Relaxed point defects in Na2CuVO4 (Pmn21)

Each is one defect in a periodic cell, named by the atoms that it adds and removes. Nearby atoms may have rearranged, and its site needn't be the most stable one. Unless it was free, the lattice is the bulk crystal's, which may come from another functional.

V in place of one Na atom (Cu8Na15O32V9, charge +3, atomic moments summing to 0.9 μB), loosely relaxed in r2SCAN:
64
Lattice="6.5442 6.0192 -5.3936 6.5442 -6.0192 -5.3936 -6.5442 6.0192 -5.3936" pbc="T T T"
O 6.585 5.321 -14.473
Na 8.176 4.013 -13.57
Na 4.954 4.074 -13.554
O 3.253 6.729 -11.812
O 1.465 4.226 -11.326
O 8.019 4.174 -11.216
O 5.162 4.308 -11.236
O 1.518 10.195 -11.194
Na 4.951 1.925 -11.016
Na 1.612 2.039 -10.959
Na 8.154 1.848 -10.878
Cu 3.287 4.901 -10.889
Na 1.606 7.944 -10.898
V 0.081 11.089 -10.785
V 6.619 5.07 -10.705
O 6.524 -0.781 -9.165
O -0.018 5.268 -9.19
O 6.601 5.166 -9.007
O 9.823 -0.632 -8.863
O 3.27 5.388 -8.911
O 3.214 -0.531 -8.783
O 1.8 1.888 -8.708
O 4.704 1.804 -8.639
O 8.347 1.795 -8.573
O 1.795 7.822 -8.597
O -1.824 1.854 -8.495
O -1.727 7.809 -8.542
Cu -0.005 1.231 -8.428
Na 4.849 -1.981 -8.231
Na 8.176 -1.955 -8.203
V 3.217 1.057 -8.165
Cu 6.514 1.076 -8.238
Na -1.628 4.097 -8.171
Na 1.609 4.103 -8.199
V 3.251 6.948 -8.187
Cu 0.045 7.094 -8.234
V 9.801 0.934 -8.109
Na 4.873 4.013 -8.128
Na 8.298 4.027 -8.09
O -3.384 6.831 -6.587
O 3.31 6.789 -6.465
O 6.501 0.593 -6.265
O 3.035 1.21 -6.339
O 0.065 6.399 -6.298
O 5.094 -1.854 -5.951
O 0.271 0.784 -5.925
O 1.151 3.635 -5.878
O 5.204 4.147 -5.85
O -1.655 4.269 -5.806
Na -1.661 1.994 -5.624
Na 4.951 -4.042 -5.452
Cu 3.3 -1.449 -5.516
V 6.54 -0.944 -5.495
V 1.61 1.926 -5.486
Na 4.975 1.964 -5.444
V -0.109 4.935 -5.439
Cu -3.359 5.163 -5.402
Cu 3.738 5.301 -5.321
O 1.967 1.931 -3.695
O 3.326 -0.578 -3.621
O -1.886 1.845 -3.348
V 3.32 0.959 -2.891
Cu -0.465 0.803 -2.649
O 0.062 0.586 -0.822

V in place of one Cu atom (Cu7Na16O32V9, charge +4), loosely relaxed in r2SCAN:
64
Lattice="6.5442 6.0192 -5.3936 6.5442 -6.0192 -5.3936 -6.5442 6.0192 -5.3936" pbc="T T T"
O 6.444 5.296 -14.581
Na 8.153 4.107 -13.58
Na 4.923 4.047 -13.442
O 3.272 6.668 -11.874
O 7.985 4.237 -11.266
O 1.411 10.216 -11.259
O 1.472 4.179 -11.167
O 5.075 4.178 -11.168
Na 1.662 1.908 -10.93
Na 4.886 1.907 -10.928
Na 8.086 2.057 -10.863
Cu 3.273 4.913 -10.882
Na 1.656 7.955 -10.857
V 6.532 5.103 -10.805
O 6.647 -0.723 -9.188
O 9.817 -0.656 -9.138
O -0.007 5.333 -9.109
O 6.551 5.331 -9.108
O 3.273 -0.652 -8.971
O 3.272 5.452 -8.877
O -1.836 1.818 -8.557
O 1.808 1.766 -8.626
O 4.734 1.768 -8.624
O 8.377 1.817 -8.556
O -1.818 7.892 -8.578
O 1.838 7.835 -8.479
Na 1.622 3.978 -8.396
Na 4.92 3.979 -8.392
Na 4.938 -1.912 -8.187
V 3.271 0.89 -8.199
Cu 0.006 1.091 -8.196
Cu 6.537 1.091 -8.197
Na -1.662 4.113 -8.216
Na 8.207 4.113 -8.217
Cu -0.017 7.164 -8.206
V 9.815 0.96 -8.148
V 3.272 6.959 -8.098
Na 8.166 -1.973 -8.048
O 3.271 0.679 -6.501
O -3.27 6.68 -6.486
O -0.054 0.596 -6.229
O 6.598 0.597 -6.23
O 0.033 6.585 -6.243
O 3.273 6.67 -6.239
O 5.105 -1.783 -5.874
O -1.406 4.194 -5.866
O 1.745 4.274 -5.898
O 4.804 4.275 -5.899
Cu 3.273 -1.128 -5.559
Na 5.003 -3.961 -5.469
Na -1.656 1.935 -5.463
Na 1.645 1.853 -5.506
Na 4.899 1.852 -5.507
Cu -3.27 4.88 -5.531
V 0.032 5.074 -5.472
V 3.274 5.079 -5.482
V 6.516 5.076 -5.471
V 6.557 -0.916 -5.412
O 3.273 -0.547 -3.6
O 1.817 1.871 -3.182
O -1.839 1.816 -3.085
V 3.272 0.958 -2.782
Cu 0.016 1.143 -2.811
O -0.03 0.567 -0.848

V in place of one Cu atom (Cu7Na16O32V9, charge +2, atomic moments summing to 1.9 μB), loosely relaxed in r2SCAN:
64
Lattice="6.5442 6.0192 -5.3936 6.5442 -6.0192 -5.3936 -6.5442 6.0192 -5.3936" pbc="T T T"
O 6.487 5.3 -14.565
Na 8.168 4.124 -13.577
Na 4.926 4.082 -13.466
O 3.262 6.712 -11.858
O 7.976 4.221 -11.27
O 1.41 10.187 -11.266
O 1.451 4.169 -11.17
O 5.077 4.174 -11.183
Na 1.637 1.909 -10.896
Na 4.89 1.917 -10.9
Na 8.105 2.03 -10.89
Cu 3.265 4.889 -10.888
V 6.531 5.097 -10.808
Na 1.638 7.94 -10.844
O 6.583 -0.727 -9.171
O -0.031 5.339 -9.107
O 6.554 5.338 -9.111
O 3.263 -0.593 -8.962
O 9.805 -0.641 -8.989
O 3.264 5.473 -8.864
O -1.847 1.837 -8.572
O 1.802 1.817 -8.59
O 4.722 1.823 -8.594
O 8.368 1.839 -8.573
O -1.832 7.908 -8.571
O 1.823 7.871 -8.489
Na 1.603 4.031 -8.331
Na 4.926 4.037 -8.324
Na 4.899 -1.895 -8.177
V 3.264 0.936 -8.164
Cu -0.012 1.141 -8.209
Cu 6.534 1.139 -8.213
Na -1.682 4.105 -8.212
Na 8.197 4.109 -8.208
Cu -0.024 7.204 -8.205
Na 8.147 -1.939 -8.062
V 9.804 0.96 -8.15
V 3.264 6.989 -8.08
O 3.267 0.723 -6.465
O -3.281 6.715 -6.46
O 3.266 6.753 -6.303
O -0.052 0.593 -6.231
O 6.578 0.582 -6.237
O 0.001 6.586 -6.226
O 5.094 -1.803 -5.869
O -1.426 4.173 -5.879
O 1.609 4.223 -5.903
O 4.919 4.22 -5.9
Na 4.972 -3.993 -5.493
Cu 3.263 -1.156 -5.546
Na -1.66 1.93 -5.452
Na 1.613 1.893 -5.504
Na 4.922 1.889 -5.502
Cu -3.28 4.852 -5.541
V 0.015 5.061 -5.462
V 6.512 5.059 -5.462
V 6.54 -0.927 -5.41
V 3.264 5.087 -5.446
O 3.26 -0.533 -3.572
O 1.812 1.89 -3.179
O -1.843 1.854 -3.097
V 3.262 0.976 -2.759
Cu 0.005 1.183 -2.814
O -0.017 0.561 -0.838

V in place of one Cu atom (Cu7Na16O32V9, charge +3, atomic moments summing to 0.9 μB), loosely relaxed in r2SCAN:
64
Lattice="6.5442 6.0192 -5.3936 6.5442 -6.0192 -5.3936 -6.5442 6.0192 -5.3936" pbc="T T T"
O 6.472 5.295 -14.575
Na 8.165 4.106 -13.585
Na 4.926 4.066 -13.449
O 3.272 6.674 -11.884
O 7.986 4.22 -11.275
O 1.412 10.199 -11.268
O 1.462 4.168 -11.167
O 5.085 4.167 -11.168
Na 1.658 1.912 -10.917
Na 4.888 1.911 -10.916
Na 8.105 2.036 -10.876
Cu 3.274 4.893 -10.893
Na 1.66 7.946 -10.86
V 6.54 5.093 -10.807
O 6.617 -0.725 -9.181
O 9.816 -0.675 -9.078
O -0.022 5.325 -9.108
O 6.565 5.324 -9.107
O 3.273 -0.63 -8.966
O 3.272 5.457 -8.874
O -1.836 1.816 -8.574
O 1.81 1.788 -8.617
O 4.732 1.789 -8.616
O 8.378 1.815 -8.573
O -1.82 7.901 -8.572
O 1.835 7.844 -8.491
Na 1.622 3.999 -8.38
Na 4.922 4 -8.378
Na 4.925 -1.913 -8.192
V 3.271 0.909 -8.185
V 9.815 0.945 -8.165
Cu 0.007 1.105 -8.199
Cu 6.535 1.104 -8.2
Na -1.674 4.099 -8.216
Na 8.22 4.099 -8.217
Cu -0.018 7.17 -8.212
Na 8.163 -1.954 -8.055
V 3.272 6.966 -8.095
O 3.272 0.706 -6.486
O -3.271 6.692 -6.477
O 3.273 6.698 -6.273
O -0.049 0.588 -6.23
O 6.594 0.589 -6.23
O 0.016 6.587 -6.235
O 5.105 -1.8 -5.882
O -1.408 4.178 -5.875
O 1.686 4.258 -5.896
O 4.862 4.259 -5.897
Cu 3.274 -1.15 -5.558
Na 4.984 -3.983 -5.482
Na -1.66 1.926 -5.467
Na 1.632 1.869 -5.502
Na 4.912 1.868 -5.503
Cu -3.27 4.873 -5.533
V 0.023 5.071 -5.469
V 3.274 5.054 -5.483
V 6.524 5.072 -5.469
V 6.55 -0.926 -5.413
O 3.273 -0.539 -3.597
O 1.818 1.88 -3.177
O -1.837 1.826 -3.098
V 3.272 0.965 -2.774
Cu 0.016 1.149 -2.818
O -0.014 0.569 -0.842

V in place of one Cu atom (Cu7Na16O32V9, charge +1, atomic moments summing to 2.7 μB), loosely relaxed in r2SCAN:
64
Lattice="6.5442 6.0192 -5.3936 6.5442 -6.0192 -5.3936 -6.5442 6.0192 -5.3936" pbc="T T T"
O 6.496 5.292 -14.538
Na 8.174 4.107 -13.594
Na 4.919 4.095 -13.474
O 3.261 6.713 -11.829
O 7.983 4.205 -11.28
O 1.423 10.193 -11.262
O 1.445 4.161 -11.185
O 5.083 4.16 -11.186
Na 1.629 1.908 -10.889
Na 4.9 1.908 -10.892
Na 8.127 2.004 -10.887
Cu 3.264 4.894 -10.865
Na 1.628 7.956 -10.858
V 6.537 5.082 -10.816
O 6.577 -0.729 -9.143
O -0.046 5.333 -9.121
O 6.571 5.334 -9.121
O 9.808 -0.615 -8.972
O 3.264 -0.579 -8.945
O 3.266 5.428 -8.851
O -1.844 1.849 -8.572
O 1.805 1.832 -8.582
O 4.719 1.83 -8.584
O 8.368 1.85 -8.572
O -1.835 7.911 -8.574
O 1.82 7.874 -8.528
Na 1.579 4.047 -8.293
Na 4.95 4.041 -8.296
Na 4.9 -1.911 -8.2
Cu -0.018 1.16 -8.225
Cu 6.543 1.159 -8.226
Na -1.679 4.106 -8.189
Na 8.203 4.108 -8.189
Cu -0.02 7.228 -8.217
Na 8.155 -1.927 -8.08
V 3.261 0.948 -8.148
V 9.806 0.96 -8.127
V 3.263 6.973 -8.101
O -3.28 6.728 -6.456
O 3.259 0.742 -6.445
O 3.266 6.749 -6.34
O -0.051 0.577 -6.239
O 6.573 0.577 -6.24
O 0.006 6.594 -6.234
O 5.088 -1.815 -5.887
O -1.438 4.171 -5.87
O 1.551 4.196 -5.91
O 4.978 4.195 -5.912
Na 4.95 -4.015 -5.492
Cu 3.263 -1.157 -5.545
Na -1.655 1.935 -5.462
Na 1.584 1.906 -5.503
Na 4.931 1.901 -5.504
Cu -3.28 4.837 -5.538
V 3.264 5.062 -5.459
V 6.534 -0.937 -5.422
V 0.011 5.069 -5.447
V 6.517 5.068 -5.448
O 3.263 -0.536 -3.566
O 1.815 1.89 -3.181
O -1.839 1.856 -3.133
V 3.263 0.978 -2.756
Cu -0.001 1.208 -2.823
O -0.021 0.574 -0.839

One Na vacancy (Cu20Na39O80V20, charge -1), relaxed in r2SCAN:
159
Lattice="13.0884 0 0 0 -12.0384 -5.3936 6.5442 6.0192 -10.7873" pbc="T T T"
O 6.553 -6.775 -14.571
O 13.08 -6.729 -14.534
O 9.816 -6.615 -14.396
O 16.384 -6.579 -14.306
O 8.368 -4.179 -14.07
O 11.261 -4.177 -13.959
O 17.837 -4.163 -13.967
O 14.926 -4.174 -13.92
V 9.791 -5.089 -13.579
Cu 6.591 -4.856 -13.614
Cu 13.086 -4.814 -13.601
Na 11.437 -1.95 -13.57
Na 14.75 -1.933 -13.572
Na 18.019 -1.926 -13.586
V 16.396 -5.051 -13.502
Na 8.2 -1.992 -13.507
O 9.771 -5.397 -11.916
O 16.347 0.75 -11.864
O 16.423 -5.264 -11.8
O 9.823 0.766 -11.848
O 6.529 -5.577 -11.738
O 13.035 -5.404 -11.596
O 6.522 0.637 -11.637
O 13.088 0.58 -11.645
O 14.527 -7.825 -11.293
O 5.109 -1.827 -11.288
O 11.644 -1.847 -11.263
O 14.551 -1.832 -11.26
O 7.999 4.161 -11.328
O 11.658 4.163 -11.299
O 14.556 4.167 -11.255
O 18.183 4.165 -11.313
O 5.088 -7.924 -11.23
O 7.995 -7.939 -11.225
O 11.631 -7.857 -11.247
O 8.007 -1.722 -11.242
Cu 9.823 4.814 -10.96
Cu 9.789 -7.153 -10.894
Cu 16.368 -7.194 -10.929
Na 5.116 -4.078 -10.903
Na 11.269 -4.096 -10.899
Na 14.721 -4.084 -10.903
Cu 16.382 -1.164 -10.945
Cu 9.838 -1.135 -10.932
Na 8.169 1.945 -10.886
Na 11.467 1.936 -10.889
Na 14.711 1.93 -10.897
Na 17.978 1.948 -10.892
Cu 16.38 4.851 -10.909
V 6.552 5.05 -10.875
V 6.55 -7.009 -10.833
V 13.072 -6.946 -10.826
V 6.542 -0.897 -10.84
V 13.092 -0.946 -10.839
V 13.099 5.061 -10.84
O 6.528 -6.715 -9.134
O 13.091 -6.747 -9.121
O 6.526 -0.672 -9.134
O 13.09 -0.703 -9.138
O 3.27 -6.589 -8.94
O 9.808 -6.591 -8.913
O 9.838 -0.53 -8.937
O 16.365 -0.548 -8.946
O 4.737 -10.192 -8.577
O 8.374 -10.192 -8.557
O 11.272 -10.183 -8.566
O 14.924 -10.181 -8.589
O 4.722 -4.16 -8.586
O 14.907 -4.163 -8.573
O 11.252 -4.148 -8.556
O 4.718 1.88 -8.57
O 8.375 1.881 -8.567
O 11.274 1.892 -8.57
O 14.91 1.87 -8.583
O 8.357 -4.181 -8.33
Na 8.194 -1.956 -8.349
Na 4.899 -7.943 -8.202
Na 8.171 -7.941 -8.206
Na 11.438 -7.939 -8.176
Na 14.742 -7.94 -8.194
V 3.275 -5.057 -8.153
Cu 6.537 -4.848 -8.23
Cu 13.072 -4.824 -8.234
Na 4.911 -1.922 -8.219
Na 11.439 -1.923 -8.208
Na 14.739 -1.92 -8.218
Cu 6.548 1.21 -8.231
Cu 13.088 1.199 -8.232
Na 11.434 4.131 -8.156
Na 14.736 4.112 -8.207
V 9.821 -5.073 -8.089
V 9.827 0.991 -8.135
V 16.361 0.976 -8.145
Na 4.922 4.118 -8.144
Na 8.195 4.126 -8.142
O 3.283 -11.33 -6.466
O 3.281 -5.297 -6.452
O 9.827 -11.317 -6.433
O 9.898 -5.353 -6.393
O 16.354 0.738 -6.445
O 9.837 0.752 -6.433
O 13.092 -11.472 -6.263
O 6.548 0.575 -6.251
O 6.563 -11.47 -6.245
O 6.536 -5.485 -6.215
O 13.108 -5.464 -6.238
O 13.098 0.596 -6.239
O 1.47 -7.878 -5.898
O 5.096 -7.904 -5.869
O 8 -7.899 -5.863
O 11.666 -7.896 -5.857
O 5.105 -1.855 -5.897
O 8.009 -1.835 -5.938
O 11.646 -1.833 -5.885
O 14.544 -1.842 -5.896
Na 8.19 -4.093 -5.616
Cu 3.283 -1.176 -5.561
Cu 9.817 -1.16 -5.554
Na 1.633 -10.111 -5.544
Na 4.919 -10.141 -5.476
Na 8.186 -10.128 -5.46
Na 11.482 -10.129 -5.478
Cu 3.283 -7.196 -5.522
Cu 9.829 -7.246 -5.527
Na 4.929 -4.097 -5.523
Na 11.497 -4.084 -5.515
Na 14.726 -4.09 -5.527
V 6.56 -0.96 -5.474
V 13.099 -0.94 -5.458
Na 4.925 1.905 -5.488
Na 8.175 1.898 -5.47
Na 11.47 1.954 -5.479
Na 14.721 1.974 -5.512
V 6.546 -7.009 -5.426
V 13.114 -6.989 -5.437
O 6.571 -0.735 -3.769
O 13.103 -0.715 -3.757
O 6.542 -6.776 -3.724
O 13.135 -6.76 -3.736
O 3.289 -0.573 -3.569
O 3.266 -6.608 -3.528
O 9.829 -6.606 -3.54
O 9.826 -0.57 -3.546
O 1.83 -4.166 -3.216
O 4.73 -4.176 -3.214
O 8.371 -4.17 -3.244
O 11.272 -4.169 -3.209
Cu 6.558 -4.844 -2.864
V 3.275 -5.061 -2.766
V 9.818 -5.061 -2.782
Cu 13.097 -4.842 -2.848
Na 1.658 -1.931 -2.832
Na 4.917 -1.935 -2.825
Na 8.206 -1.939 -2.802
Na 11.459 -1.934 -2.829
V 3.284 0.953 -2.767
Cu 6.553 1.164 -2.832
Cu 13.099 1.184 -2.846
V 9.825 0.953 -2.74
